Relaxed surfaces of CsZr3F13 (P63mc)

Miller indices refer to the conventional cell with roughly a = 7.8 Å, c = 19.5 Å. A slab's termination, or an adsorbate's site, needn't be the most stable one. Unless it was free, the lattice is the bulk crystal's, which may come from another functional.

A (0001) slab (4 Cs, 52 F and 12 Zr atoms), relaxed in r2SCAN+rVV10 with the first 28 atoms held:
68
Lattice="7.7812 0 0 -3.8906 6.7387 0 0 0 34.0944" pbc="T T F"
F 0 0 13.024
Zr 0 2.123 13.773
Zr -2.052 5.677 13.773
Zr 2.052 5.677 13.773
F 1.813 1.047 14.18
F 5.968 1.047 14.18
F -1.278 3.754 14.168
F 1.278 3.754 14.168
F 3.891 4.645 14.18
F 0 5.969 14.168
F 0 1.943 15.702
F -2.208 5.767 15.702
F 2.208 5.767 15.702
Cs 3.891 2.246 16.207
Cs 0 0 17.888
F -1.823 3.44 18.111
F 1.823 3.44 18.111
F 0 6.598 18.111
F 0 2.446 19.602
F -1.772 5.516 19.602
F 1.772 5.516 19.602
F 2.608 1.506 19.668
F 5.174 1.506 19.668
F 3.891 3.728 19.668
Zr -1.834 3.434 20.052
Zr 1.834 3.434 20.052
Zr 0 6.61 20.052
F 0 4.492 20.827
Cs 0 0 8.209
F 3.891 0.265 8.427
F 2.175 3.237 8.427
F 5.606 3.237 8.427
F 2.068 1.194 9.946
F 5.713 1.194 9.946
F 0 3.009 9.949
F 3.891 4.351 9.946
F -1.285 5.234 9.949
F 1.285 5.234 9.949
Zr 3.891 0.125 10.347
Zr 2.054 3.307 10.347
Zr 5.728 3.307 10.347
F 3.891 2.246 11.08
F -1.232 2.355 12.061
F 1.232 2.355 12.061
F -2.467 4.495 12.061
F 2.467 4.495 12.061
F -1.236 6.628 12.061
F 1.236 6.628 12.061
F 2.651 0.102 21.759
F 5.131 0.102 21.759
F 1.414 2.244 21.759
F 6.367 2.244 21.759
F 2.654 4.392 21.759
F 5.127 4.392 21.759
F 0 0 22.74
Zr 1.836 1.06 23.474
Zr 5.945 1.06 23.474
Zr 3.891 4.618 23.474
F 3.891 0.762 23.864
F 0 2.102 23.881
F 2.606 2.988 23.864
F 5.176 2.988 23.864
F -2.07 5.688 23.881
F 2.07 5.688 23.881
F 1.723 0.995 25.395
F 6.058 0.995 25.395
F 3.891 4.749 25.395
Cs 0 4.492 25.608

A (10-10) slab (8 Cs, 104 F and 24 Zr atoms), relaxed in r2SCAN+rVV10 with the first 52 atoms held:
136
Lattice="7.7812 0 0 0 19.3953 0 0 0 29.8575" pbc="T T F"
F 2.656 9.697 12.581
F 5.126 9.697 12.581
F 2.475 -0.001 12.685
F 5.307 -0.001 12.685
F 0 8.77 12.682
Cs 0 13.847 12.682
F 3.891 2.122 12.835
Zr 3.891 11.413 12.806
F 3.891 13.343 12.986
F 1.283 17.308 13.423
F 6.498 17.308 13.423
F 1.772 7.545 13.706
F 6.009 7.545 13.706
Zr 2.052 1.716 13.867
Zr 5.729 1.716 13.867
F 2.078 11.82 13.882
F 5.704 11.82 13.882
F 2.208 3.645 13.957
F 5.573 3.645 13.957
F 0 2.111 14.159
F 1.239 -0.001 14.824
F 6.542 -0.001 14.824
F 0 6.054 14.788
Zr 0 7.995 14.8
F 3.891 0.967 14.929
Cs 3.891 5.831 14.929
F 3.891 10.664 14.929
Cs 3.891 15.528 14.929
F 1.239 9.697 15.033
F 6.542 9.697 15.033
F 0 15.752 15.07
Zr 0 17.693 15.058
F 0 11.808 15.699
F 2.208 13.343 15.9
F 5.573 13.343 15.9
F 2.078 2.122 15.975
F 5.704 2.122 15.975
Zr 2.052 11.413 15.99
Zr 5.729 11.413 15.99
F 1.772 17.243 16.152
F 6.009 17.243 16.152
F 1.283 7.611 16.434
F 6.498 7.611 16.434
F 3.891 3.645 16.872
F 3.891 11.82 17.022
Zr 3.891 1.716 17.052
Cs 0 4.15 17.175
F 2.475 9.697 17.172
F 5.307 9.697 17.172
F 0 18.467 17.175
F 2.656 -0.001 17.277
F 5.126 -0.001 17.277
F 1.811 10.706 7.727
F 5.97 10.706 7.727
Cs 0 8.178 7.814
F 3.891 15.31 7.904
F 0 12.414 8.349
F 1.478 1.968 9
F 6.304 1.968 9
F 3.891 11.49 9.113
Zr 1.77 11.707 9.368
Zr 6.012 11.707 9.368
F 2.437 13.716 9.435
F 5.345 13.716 9.435
F 2.524 16.874 9.577
F 5.258 16.874 9.577
F 2.489 7.699 9.748
F 5.293 7.699 9.748
Zr 3.891 15.288 9.786
Zr 0 1.836 10.226
F 1.454 9.923 10.22
F 6.327 9.923 10.22
F 0 3.745 10.349
F 1.231 19.232 10.508
F 6.55 19.232 10.508
Cs 3.891 4.162 10.643
F 0 7.676 10.585
F 0 12.004 10.584
F 3.891 18.579 10.695
F 0 17.085 11.228
F 2.573 11.957 11.28
F 5.209 11.957 11.28
F 2.525 15.534 11.454
F 5.256 15.534 11.454
Zr 2.099 17.749 11.505
Zr 5.683 17.749 11.505
Zr 1.862 7.964 11.575
Zr 5.919 7.964 11.575
F 1.755 6.043 11.695
F 6.026 6.043 11.695
F 1.315 2.051 11.96
F 6.466 2.051 11.96
F 3.891 7.536 11.975
F 3.891 17.254 12.606
F 3.891 7.556 17.251
F 1.315 11.749 17.897
F 6.466 11.749 17.897
F 3.891 17.233 17.882
F 1.755 15.74 18.163
F 6.026 15.74 18.163
Zr 1.862 17.662 18.282
Zr 5.919 17.662 18.282
F 2.525 5.837 18.404
F 5.256 5.837 18.404
Zr 2.099 8.051 18.352
Zr 5.683 8.051 18.352
F 2.573 2.259 18.577
F 5.209 2.259 18.577
F 0 7.387 18.629
F 3.891 8.882 19.162
Cs 3.891 13.859 19.215
F 0 2.306 19.274
F 1.231 9.535 19.349
F 6.55 9.535 19.349
F 0 17.374 19.272
F 0 13.443 19.508
F 1.454 0.226 19.638
F 6.327 0.226 19.638
Zr 0 11.533 19.632
Zr 3.891 5.591 20.072
F 2.489 17.397 20.11
F 5.293 17.397 20.11
F 2.524 7.176 20.281
F 5.258 7.176 20.281
F 2.437 4.019 20.422
F 5.345 4.019 20.422
Zr 1.77 2.009 20.49
Zr 6.012 2.009 20.49
F 3.891 1.792 20.745
F 1.478 11.666 20.857
F 6.304 11.666 20.857
F 0 2.716 21.509
F 3.891 5.613 21.953
Cs 0 17.876 22.043
F 1.811 1.009 22.13
F 5.97 1.009 22.13

A (10-11) slab (8 Cs, 104 F and 24 Zr atoms), relaxed in r2SCAN+rVV10 with the first 49 atoms held:
136
Lattice="7.7812 0 0 3.8906 20.5326 0 0 0 29.9694" pbc="T T F"
F 3.891 5.966 12.524
F 7.781 0.035 12.835
F 5.13 18.355 12.771
F 10.432 18.355 12.771
F 2.208 1.55 13.149
F 5.573 1.55 13.149
F 2.612 10.175 13.199
F 5.169 10.175 13.199
F 7.781 19.234 13.187
F 5.663 15.886 13.319
F 9.9 15.886 13.319
F 7.781 6.81 13.627
F 2.656 7.719 13.835
F 5.126 7.719 13.835
F 1.772 5.317 14.191
F 6.009 5.317 14.191
Zr 3.891 9.266 14.611
F 5.968 19.982 14.555
F 9.594 19.982 14.555
F 7.781 3.553 14.724
F 3.891 16.707 14.687
Cs 3.891 3.296 14.784
F 5.714 13.797 14.79
F 9.849 13.797 14.79
F 7.781 15.361 15.03
F 6.546 17.55 15.088
F 9.016 17.55 15.088
Cs 7.781 11.606 15.293
Zr 7.781 5.383 15.373
F 3.891 11.03 15.414
Zr 5.724 15.628 15.433
Zr 9.838 15.628 15.433
Zr 7.781 19.245 15.439
F 2.078 9.297 15.761
F 5.704 9.297 15.761
F 3.891 0.594 15.902
F 6.542 6.914 16.151
F 9.021 6.914 16.151
F 3.891 14.879 16.218
Cs 7.781 0.971 16.354
F 3.891 7.862 16.37
F 1.283 4.483 16.79
F 6.498 4.483 16.79
F 6.498 14.632 17.129
F 9.064 14.632 17.129
F 5.307 16.845 17.116
F 10.256 16.845 17.116
F 6.503 19.082 17.109
F 9.06 19.082 17.109
F 3.891 7.35 7.664
F 1.478 1.621 7.903
F 6.303 1.621 7.903
F 6.038 16.364 7.941
F 9.525 16.364 7.941
F 7.781 18.636 8.26
F 5.218 19.64 8.556
F 10.345 19.64 8.556
F 3.891 17.561 8.849
Zr 7.781 1.029 8.979
Cs 3.891 13.985 9.009
Zr 5.992 17.87 9.14
Zr 9.57 17.87 9.14
F 2.241 9.112 9.322
F 5.54 9.112 9.322
Zr 3.891 8.012 9.429
F 7.781 2.732 9.834
F 2.518 11.574 9.906
F 5.263 11.574 9.906
F 7.781 16.913 9.919
Cs 3.891 3.079 9.965
F 7.781 10.492 10.139
F 2.649 6.644 10.36
F 5.132 6.644 10.36
F 1.308 0.607 10.705
F 6.473 0.607 10.705
F 5.232 16.739 10.76
F 10.331 16.739 10.76
F 6.449 19.001 10.802
F 9.113 19.001 10.802
F 3.891 9.493 11.124
F 7.781 6.211 11.329
Zr 6.021 10.421 11.294
Zr 9.541 10.421 11.294
F 3.891 0.493 11.59
F 6.286 8.339 11.675
F 9.276 8.339 11.675
F 1.923 4.547 11.756
F 5.859 4.547 11.756
Cs 7.781 14.555 11.781
F 3.891 14.819 11.848
F 6.278 12.184 12.098
F 9.285 12.184 12.098
Zr 1.831 6.381 12.365
Zr 5.95 6.381 12.365
Zr 3.891 16.672 12.439
Zr 5.94 20.303 12.425
Zr 9.622 20.303 12.425
F 7.781 10.188 12.506
F 7.781 8.675 17.476
F 3.891 4.232 17.551
Zr 2.06 8.256 17.602
Zr 5.721 8.256 17.602
F 2.053 2.427 17.978
F 5.729 2.427 17.978
F 3.891 19.003 18.014
F 2.145 10.115 18.139
F 5.636 10.115 18.139
F 7.781 12.558 18.085
Cs 3.891 12.498 18.214
F 2.425 6.266 18.277
F 5.356 6.266 18.277
F 3.891 8.346 18.68
Zr 2.114 4.228 18.752
Zr 5.667 4.228 18.752
Zr 5.708 18.019 18.755
Zr 9.855 18.019 18.755
F 7.781 5.137 18.9
Zr 7.781 14.325 18.866
F 7.781 18.395 19.148
F 6.495 16.246 19.291
F 9.068 16.246 19.291
F 3.891 17.131 19.487
F 6.523 8.015 19.582
F 9.039 8.015 19.582
F 3.891 4.216 19.895
F 6.307 13.759 19.966
F 9.255 13.759 19.966
F 5.481 19.266 20.214
F 10.081 19.266 20.214
F 1.411 3.185 20.253
F 6.371 3.185 20.253
Zr 7.781 6.718 20.572
F 1.652 5.63 20.676
F 6.129 5.63 20.676
Cs 7.781 0.988 21.289
F 7.781 7.359 22.341

A (10-12) slab (8 Cs, 104 F and 24 Zr atoms), relaxed in r2SCAN+rVV10 with the first 69 atoms held:
136
Lattice="7.7812 0 0 0 23.6182 0 0 0 30.9249" pbc="T T F"
F 3.891 11.711 12.682
Zr 0 16.125 13.107
F 3.891 4.667 13.315
F 2.208 6.557 13.263
F 5.573 6.557 13.263
F 3.891 0.793 13.545
F 1.283 11.227 13.492
F 6.498 11.227 13.492
Cs 3.891 8.906 13.712
Cs 0 20.715 13.712
F 3.891 20.98 13.724
F 2.119 22.822 13.686
F 5.663 22.822 13.686
F 1.235 1.612 13.99
F 6.546 1.612 13.99
F 1.278 4.149 14.04
F 6.503 4.149 14.04
F 0 9.009 13.956
F 2.475 13.362 14.076
F 5.307 13.362 14.076
F 0 17.812 14.06
Cs 3.891 18.053 14.598
F 1.278 15.518 14.673
F 6.503 15.518 14.673
Zr 3.891 22.567 14.842
Zr 0 10.611 15.053
Zr 0 2.893 15.154
F 3.891 15.02 15.411
F 1.772 9.617 15.695
F 6.009 9.617 15.695
F 1.239 12.141 15.833
F 6.542 12.141 15.833
F 2.651 0.213 16.004
F 5.13 0.213 16.004
Zr 2.052 14.097 16.026
Zr 5.729 14.097 16.026
F 2.608 21.318 15.964
F 5.174 21.318 15.964
F 1.813 2.613 16.27
F 5.968 2.613 16.27
F 0 4.375 16.403
Cs 3.891 4.962 16.442
F 0 1.067 16.471
F 1.823 7.208 16.549
F 5.958 7.208 16.549
F 3.891 12.876 16.471
F 0 14.255 16.491
F 1.823 18.936 16.665
F 5.958 18.936 16.665
F 0 20.728 16.7
F 3.891 8.65 17.201
F 0 10.038 17.234
F 2.208 15.63 17.201
F 5.573 15.63 17.201
Zr 1.834 8.798 17.661
Zr 5.947 8.798 17.661
Zr 1.839 1.076 17.77
Zr 5.943 1.076 17.77
F 3.891 1.567 17.756
F 2.656 10.742 17.847
F 5.126 10.742 17.847
F 3.891 20.05 17.789
Zr 1.834 20.534 17.767
Zr 5.947 20.534 17.767
F 1.416 22.61 17.761
F 6.365 22.61 17.761
F 2.078 13.228 17.99
F 5.704 13.228 17.99
F 0 7.865 18.216
F 0 2.888 7.881
Zr 0 3.03 9.755
F 1.664 4.087 9.972
F 6.118 4.087 9.972
F 1.254 1.527 10.378
F 6.528 1.527 10.378
F 2.198 11.481 10.648
F 5.584 11.481 10.648
F 1.384 6.319 10.98
F 6.397 6.319 10.98
Cs 0 8.786 10.987
F 3.891 5.229 11.055
F 3.891 0.945 11.163
F 2.083 22.741 11.192
F 5.698 22.741 11.192
F 3.891 13.687 11.491
F 0 12.41 11.699
F 0 4.091 11.81
F 2.435 2.847 12.119
F 5.346 2.847 12.119
Zr 2.086 12.676 12.144
Zr 5.695 12.676 12.144
F 1.278 14.499 12.12
F 6.503 14.499 12.12
F 0 0.312 12.246
Zr 2.064 0.741 12.2
Zr 5.717 0.741 12.2
Zr 2.109 4.927 12.166
Zr 5.672 4.927 12.166
F 1.478 16.972 12.186
F 6.304 16.972 12.186
Zr 3.891 12.274 18.648
F 0 0.857 18.833
F 1.732 2.72 18.793
F 6.049 2.72 18.793
Cs 3.891 17.174 19.025
F 0 20.74 18.961
F 2.588 7.531 19.113
F 5.193 7.531 19.113
F 1.945 19.15 19.188
F 5.836 19.15 19.188
Cs 0 5.05 19.447
F 3.891 5.283 19.353
F 1.327 9.61 19.564
F 6.454 9.61 19.564
F 3.891 14.008 19.551
F 2.588 0.428 19.715
F 5.193 0.428 19.715
Cs 0 14.156 19.804
F 2.6 21.49 19.753
F 5.182 21.49 19.753
F 2.541 11.798 20.217
F 5.24 11.798 20.217
Zr 3.891 22.738 20.503
Zr 3.891 6.702 20.678
F 0 11.423 21.04
F 2.434 5.784 21.534
F 5.348 5.784 21.534
Zr 1.792 10.242 21.492
Zr 5.989 10.242 21.492
F 2.578 8.371 21.563
F 5.203 8.371 21.563
F 3.891 10.467 21.8
F 0 9.189 21.959
F 3.891 22.726 22.387
F 1.648 11.071 23.187
F 6.134 11.071 23.187
